Relaxed crystal structures

Pr4O3I4 (Pmm2), relaxed in rev-vdW-DF2:
{"group": "Pmm2", "cell": {"a": 4.069, "b": 8.165, "c": 9.154}, "sites": [["Pr", "1a", 0, 0, 0], ["Pr", "1b", 0, 0.5, 0.0059], ["Pr", "2h", 0.5, 0.2466, 0.7373], ["O", "1c", 0.5, 0, 0.8718], ["O", "2g", 0, 0.2559, 0.8703], ["I", "1a", 0, 0, 0.5338], ["I", "1b", 0, 0.5, 0.5449], ["I", "2h", 0.5, 0.2508, 0.2031]]}

TaOI2 (C2/m), relaxed in rev-vdW-DF2:
{"group": "C2/m", "cell": {"a": 15.435, "b": 3.882, "c": 7.474, "beta": 105.32}, "sites": [["Ta", "4i", -0.0005, 0, 0.2061], ["O", "4i", -0.0007, 0.5, 0.2131], ["I", "4i", 0.1553, 0, 0.0869], ["I", "4i", 0.1269, 0, 0.5681]]}

Pr2CI2 (P-3m1), relaxed in rev-vdW-DF2:
{"group": "P-3m1", "cell": {"a": 4.019, "c": 10.76}, "sites": [["C", "1a", 0, 0, 0], ["Pr", "2d", "1/3", "2/3", 0.1316], ["I", "2d", "1/3", "2/3", 0.6607]]}

Pr2RuI2 (P-3m1), relaxed in r2SCAN+rVV10:
{"group": "P-3m1", "cell": {"a": 4.23, "c": 10.936}, "sites": [["Ru", "1a", 0, 0, 0], ["Pr", "2d", "1/3", "2/3", 0.1451], ["I", "2d", "1/3", "2/3", 0.6571]]}

Pr2OBr2 (P-4m2), relaxed in rev-vdW-DF2:
{"group": "P-4m2", "cell": {"a": 4.055, "c": 7.274}, "sites": [["O", "1a", 0, 0, 0], ["Pr", "2g", 0, 0.5, 0.1705], ["Br", "2g", 0, 0.5, 0.6425]]}

Y4O3I4 (Pmm2), relaxed in rev-vdW-DF2:
{"group": "Pmm2", "cell": {"a": 3.887, "b": 7.795, "c": 9.174}, "sites": [["Y", "1a", 0, 0, 0], ["Y", "1b", 0, 0.5, 0.0066], ["Y", "2h", 0.5, 0.249, 0.7593], ["O", "1c", 0.5, 0, 0.882], ["O", "2g", 0, 0.2566, 0.8815], ["I", "1a", 0, 0, 0.555], ["I", "1b", 0, 0.5, 0.5627], ["I", "2h", 0.5, 0.2506, 0.2059]]}

Ac4O3I4 (Pmm2), relaxed in rev-vdW-DF2:
{"group": "Pmm2", "cell": {"a": 4.299, "b": 8.634, "c": 8.863}, "sites": [["Ac", "1a", 0, 0, 0], ["Ac", "1b", 0, 0.5, -0.0002], ["Ac", "2h", 0.5, 0.2436, 0.7142], ["O", "1c", 0.5, 0, 0.8598], ["O", "2g", 0, 0.2512, 0.8576], ["I", "1a", 0, 0, 0.5067], ["I", "1b", 0, 0.5, 0.5197], ["I", "2h", 0.5, 0.2506, 0.2042]]}

Ac6O5I6 (Pmm2), relaxed in r2SCAN+rVV10:
{"group": "Pmm2", "cell": {"a": 4.304, "b": 12.945, "c": 9.008}, "sites": [["Ac", "1b", 0, 0.5, 0], ["Ac", "2g", 0, 0.1674, -0.0013], ["Ac", "2h", 0.5, 0.3289, 0.7183], ["Ac", "1c", 0.5, 0, 0.7241], ["O", "2h", 0.5, 0.1668, 0.8609], ["O", "2g", 0, 0.3343, 0.8593], ["O", "1a", 0, 0, 0.8613], ["I", "1b", 0, 0.5, 0.5244], ["I", "2g", 0, 0.1647, 0.5152], ["I", "2h", 0.5, 0.3331, 0.2034], ["I", "1c", 0.5, 0, 0.2025]]}

Ac6O5I6 (Pmm2), relaxed in rev-vdW-DF2:
{"group": "Pmm2", "cell": {"a": 4.298, "b": 12.931, "c": 8.921}, "sites": [["Ac", "1b", 0, 0.5, 0], ["Ac", "2g", 0, 0.1675, -0.0013], ["Ac", "2h", 0.5, 0.3291, 0.7148], ["Ac", "1c", 0.5, 0, 0.7207], ["O", "2h", 0.5, 0.167, 0.8593], ["O", "2g", 0, 0.3348, 0.8575], ["O", "1a", 0, 0, 0.8598], ["I", "1b", 0, 0.5, 0.52], ["I", "2g", 0, 0.1646, 0.5108], ["I", "2h", 0.5, 0.3331, 0.2044], ["I", "1c", 0.5, 0, 0.2033]]}
